Relaxed structures: R-3 ZnTiO3(0001) on C2/c CaGa4O7(20-1)

3 cells of ZnTiO3(0001) on 1 of CaGa4O7(20-1), with [1-100] along [112]; the film is strained by +3.8% and −2.0% in the plane and −0.5% along its normal. The learned potential PET-MAD placed the film on the substrate, for up to three pairs of terminations. DFT then relaxed up to 6 Å on each side of the interface, with the rest of the substrate held and the rest of the film rigid, and the same atoms of each slab alone.

The interface (8 Ca, 32 Ga, 128 O, 24 Ti and 24 Zn atoms), relaxed in r2SCAN+rVV10:
216
Lattice="8.7373 0 0 3.9803 7.7781 0 0 0 50.4" pbc="T T F"
O 6.101 6.175 6.659
Ga 5.01 7.259 7.588
Ga 7.327 5.466 7.682
O 1.759 1.065 7.986
O 3.518 6.624 8.241
O 8.73 6.382 8.345
Ca 4.213 1.067 8.499
O 7.612 4.022 8.711
O 4.654 3.27 9.007
O 6.398 1.181 9.074
Ga 11.44 7.605 9.526
Ga 6.324 2.954 9.577
Ga 9.122 5.041 9.634
Ga 1.407 1.774 9.676
O 10.174 3.579 9.88
O 3.013 1.187 10.377
O 8.843 0.708 10.525
Ca 3.535 4.3 10.598
O 10.704 6.246 10.576
O 8.194 5.685 11.137
O 6.593 3.268 11.373
O 5.104 5.804 11.539
Ga 6.691 4.994 11.981
Ga 9.568 6.567 12.027
Ga 4.606 7.477 12.01
Ga 3.527 1.27 12.099
O 5.104 0.454 12.495
O 3.704 3.01 12.643
O 2.007 0.548 12.928
Ca 6.734 1.923 13.192
O 11.938 7.701 13.192
O 10.111 5.505 13.457
O 7.184 5.096 13.741
O 8.788 2.699 13.934
Ga 1.27 1.45 14.391
Ga 3.963 3.342 14.42
Ga 8.817 4.474 14.35
Ga 11.509 6.366 14.38
O 3.992 5.117 14.836
O 5.595 2.72 15.03
O 2.668 2.311 15.313
O 0.842 0.115 15.578
Ca 6.045 5.893 15.578
O 10.772 7.268 15.843
O 9.075 4.848 16.126
O 7.672 7.367 16.32
Ga 9.265 6.585 16.736
Ga 8.195 0.341 16.765
Ga 3.135 1.245 16.776
Ga 6.046 2.779 16.806
O 7.639 1.997 17.222
O 6.236 4.516 17.416
O 4.538 2.096 17.699
O 1.751 1.471 17.964
Ca 9.265 3.471 17.964
O 3.905 7.053 18.228
O 9.715 6.644 18.512
O 2.582 4.247 18.705
Ga 11.348 6.022 19.121
Ga 1.322 0.136 19.151
Ga 3.802 2.998 19.162
Ga 6.494 4.89 19.192
O 6.523 6.665 19.608
O 8.127 4.268 19.801
O 5.199 3.859 20.085
O 3.373 1.663 20.349
Ca 8.576 7.441 20.349
O 0.542 0.997 20.604
O 11.555 6.336 20.916
O 6.217 1.137 21.025
Ga 7.757 0.294 21.481
Ga 1.938 1.891 21.456
Ga 5.721 2.795 21.495
Ga 8.593 4.378 21.582
O 10.151 3.52 21.985
O 8.83 6.074 22.287
O 7.065 3.714 22.417
O 4.435 3.066 22.761
O 2.468 0.774 22.858
Ca 2.874 4.994 22.964
O 8.152 0.37 23.261
O 4.958 5.792 23.456
Ga 5.085 7.574 23.703
Ga 3.835 1.68 23.793
Ga 6.199 4.54 23.82
Ga 8.909 6.43 24.114
O 4.993 0.473 24.463
O 7.424 5.583 24.878
O 10.468 5.812 24.87
O 2.994 2.874 24.96
O 8.559 2.965 25.242
O 6.008 3.337 25.248
Ca 7.125 1.049 25.29
O 1.28 0.502 25.382
Ga 1.417 2.341 25.685
Zn 4.401 3.314 26.246
Ga 7.508 4.201 26.173
Zn 10.471 5.463 26.745
Zn 6.043 7.715 26.999
O 1.816 2.093 27.546
O 3.304 4.404 27.512
O 7.822 1.713 27.622
O 4.563 1.885 27.596
O 8.845 4.476 27.561
O 6.182 4.749 27.574
O 10.381 7.289 27.553
O 4.398 7.012 27.717
O 7.593 6.958 27.693
Ti 4.913 0.302 28.405
Ti 4.641 5.345 28.477
Ti 8.955 2.704 28.558
Ti 7.792 0.066 28.861
Ti 3.229 2.704 28.928
Ti 7.568 5.405 28.974
O 3.471 1.063 29.746
O 6.231 0.855 29.8
O 9.082 1.158 29.794
O 10.469 3.444 29.813
O 4.573 3.735 29.75
O 7.73 3.652 29.757
O 5.997 6.034 29.85
O 3.251 6.191 29.76
O 8.884 6.348 29.82
Zn 6.16 2.729 30.548
Zn 1.935 0.145 30.607
Zn 10.444 5.309 30.593
Zn 5.017 0.089 31.381
Zn 9.247 2.695 31.437
Zn 4.741 5.281 31.409
O 2.083 1.67 32.194
O 7.668 1.804 32.213
O 4.942 1.971 32.18
O 6.322 4.263 32.194
O 3.17 4.397 32.213
O 9.181 4.564 32.18
O 10.562 6.855 32.194
O 7.409 6.989 32.213
O 4.683 7.156 32.18
Ti 7.891 0.114 33.008
Ti 3.393 2.707 33.008
Ti 7.632 5.299 33.008
Ti 2.071 0.059 33.563
Ti 6.311 2.652 33.563
Ti 10.55 5.244 33.563
O 0.524 0.794 34.391
O 6.535 0.962 34.358
O 3.382 1.096 34.377
O 4.763 3.386 34.391
O 2.037 3.554 34.358
O 7.621 3.688 34.377
O 9.002 5.979 34.391
O 6.277 6.147 34.358
O 11.861 6.281 34.377
Zn 4.948 0.085 35.191
Zn 9.187 2.677 35.191
Zn 4.689 5.27 35.191
Zn 7.928 0.088 35.964
Zn 3.43 2.681 35.964
Zn 7.67 5.274 35.964
O 4.995 1.67 36.777
O 1.843 1.804 36.796
O 7.854 1.971 36.763
O 9.235 4.263 36.777
O 6.082 4.397 36.796
O 3.356 4.564 36.763
O 4.737 6.855 36.777
O 10.321 6.989 36.796
O 7.595 7.156 36.763
Ti 2.066 0.114 37.591
Ti 6.306 2.707 37.591
Ti 10.545 5.299 37.591
Ti 4.984 0.059 38.147
Ti 9.223 2.652 38.147
Ti 4.725 5.244 38.147
O 0.711 0.962 38.941
O 4.95 3.554 38.941
O 9.189 6.147 38.941
O 3.436 0.794 38.974
O 6.295 1.096 38.96
O 7.676 3.386 38.974
O 10.534 3.688 38.96
O 3.178 5.979 38.974
O 6.036 6.281 38.96
Zn 7.871 0.078 39.774
Zn 3.373 2.671 39.774
Zn 7.612 5.264 39.774
Zn 2.182 0.032 40.531
Zn 6.421 2.625 40.531
Zn 10.661 5.218 40.531
O 2.128 1.895 41.34
O 6.367 4.487 41.34
O 10.606 7.08 41.34
O 7.997 1.615 41.37
O 4.894 1.717 41.414
O 3.499 4.208 41.37
O 9.133 4.309 41.414
O 7.739 6.801 41.37
O 4.635 6.902 41.414
Ti 5.079 0.026 42.237
Ti 9.318 2.619 42.237
Ti 4.82 5.212 42.237
Ti 3.503 2.561 42.722
Ti 7.742 5.154 42.722
Ti 11.982 7.747 42.722
O 3.729 0.896 43.525
O 0.574 0.99 43.526
O 7.969 3.489 43.525
O 4.814 3.583 43.526
O 3.47 6.082 43.525
O 9.053 6.176 43.526
O 6.491 0.681 43.55
O 1.993 3.273 43.55
O 6.232 5.866 43.55
Zn 6.36 2.538 43.745
Zn 10.599 5.131 43.745
Zn 6.101 7.724 43.745

The strained slab of R-3 ZnTiO3(0001) alone (72 O, 24 Ti and 24 Zn atoms), relaxed in r2SCAN+rVV10:
120
Lattice="8.7373 0 0 3.9803 7.7781 0 0 0 30.24" pbc="T T F"
Zn 2.024 0.227 6.955
Zn 6.263 2.819 6.955
Zn 10.503 5.412 6.955
O 1.892 2.082 7.146
O 6.131 4.675 7.146
O 10.371 7.267 7.146
O 7.81 1.776 7.169
O 4.658 1.87 7.175
O 3.312 4.368 7.169
O 8.897 4.462 7.175
O 7.551 6.961 7.169
O 4.399 7.055 7.175
Ti 4.88 0.203 7.975
Ti 9.12 2.795 7.975
Ti 4.622 5.388 7.975
Ti 7.806 0.146 8.447
Ti 3.308 2.738 8.447
Ti 7.547 5.331 8.447
O 3.489 1.045 9.277
O 9.12 1.153 9.324
O 7.728 3.637 9.277
O 4.622 3.746 9.325
O 3.23 6.23 9.276
O 8.861 6.339 9.324
O 6.254 0.869 9.352
O 10.493 3.462 9.352
O 5.995 6.054 9.352
Zn 1.963 0.141 10.171
Zn 6.202 2.734 10.171
Zn 10.441 5.327 10.171
Zn 5.011 0.093 10.922
Zn 9.25 2.686 10.922
Zn 4.752 5.279 10.922
O 2.088 1.67 11.738
O 4.947 1.971 11.724
O 6.328 4.263 11.738
O 9.186 4.563 11.724
O 10.567 6.855 11.738
O 4.688 7.156 11.724
O 7.673 1.804 11.757
O 3.175 4.397 11.757
O 7.414 6.989 11.757
Ti 7.897 0.114 12.552
Ti 3.398 2.706 12.552
Ti 7.638 5.299 12.552
Ti 2.077 0.059 13.107
Ti 6.316 2.651 13.107
Ti 10.555 5.244 13.107
O 0.529 0.793 13.935
O 6.541 0.961 13.901
O 3.388 1.095 13.92
O 4.769 3.386 13.935
O 2.043 3.554 13.901
O 7.627 3.688 13.92
O 9.008 5.979 13.935
O 6.282 6.147 13.901
O 11.866 6.281 13.92
Zn 4.953 0.084 14.734
Zn 9.193 2.677 14.734
Zn 4.694 5.27 14.734
Zn 7.934 0.088 15.508
Zn 3.436 2.681 15.508
Zn 7.675 5.273 15.508
O 5.001 1.67 16.321
O 1.848 1.804 16.34
O 7.859 1.971 16.307
O 9.24 4.263 16.321
O 6.087 4.397 16.34
O 3.361 4.563 16.307
O 4.742 6.855 16.321
O 10.327 6.989 16.34
O 7.601 7.156 16.307
Ti 2.072 0.114 17.135
Ti 6.311 2.706 17.135
Ti 10.55 5.299 17.135
Ti 4.989 0.059 17.69
Ti 9.229 2.651 17.69
Ti 4.73 5.244 17.69
O 3.442 0.793 18.518
O 0.716 0.961 18.484
O 6.3 1.095 18.503
O 7.681 3.386 18.518
O 4.955 3.554 18.484
O 10.539 3.688 18.503
O 3.183 5.979 18.518
O 9.194 6.147 18.484
O 6.041 6.281 18.503
Zn 7.876 0.078 19.317
Zn 3.378 2.671 19.317
Zn 7.617 5.263 19.317
Zn 2.187 0.032 20.075
Zn 6.427 2.625 20.075
Zn 10.666 5.218 20.075
O 8.003 1.615 20.914
O 2.133 1.894 20.883
O 3.505 4.208 20.914
O 6.372 4.487 20.883
O 7.744 6.8 20.914
O 10.612 7.08 20.883
O 4.899 1.716 20.958
O 9.139 4.309 20.958
O 4.641 6.902 20.958
Ti 5.084 0.026 21.781
Ti 9.323 2.619 21.781
Ti 4.825 5.212 21.781
Ti 3.509 2.561 22.266
Ti 7.748 5.154 22.266
Ti 11.987 7.747 22.266
O 6.496 0.681 23.094
O 3.735 0.896 23.069
O 0.58 0.99 23.069
O 1.998 3.273 23.094
O 7.974 3.489 23.069
O 4.819 3.583 23.069
O 6.237 5.866 23.094
O 3.476 6.081 23.069
O 9.058 6.175 23.069
Zn 6.365 2.538 23.289
Zn 10.605 5.131 23.289
Zn 6.107 7.724 23.289
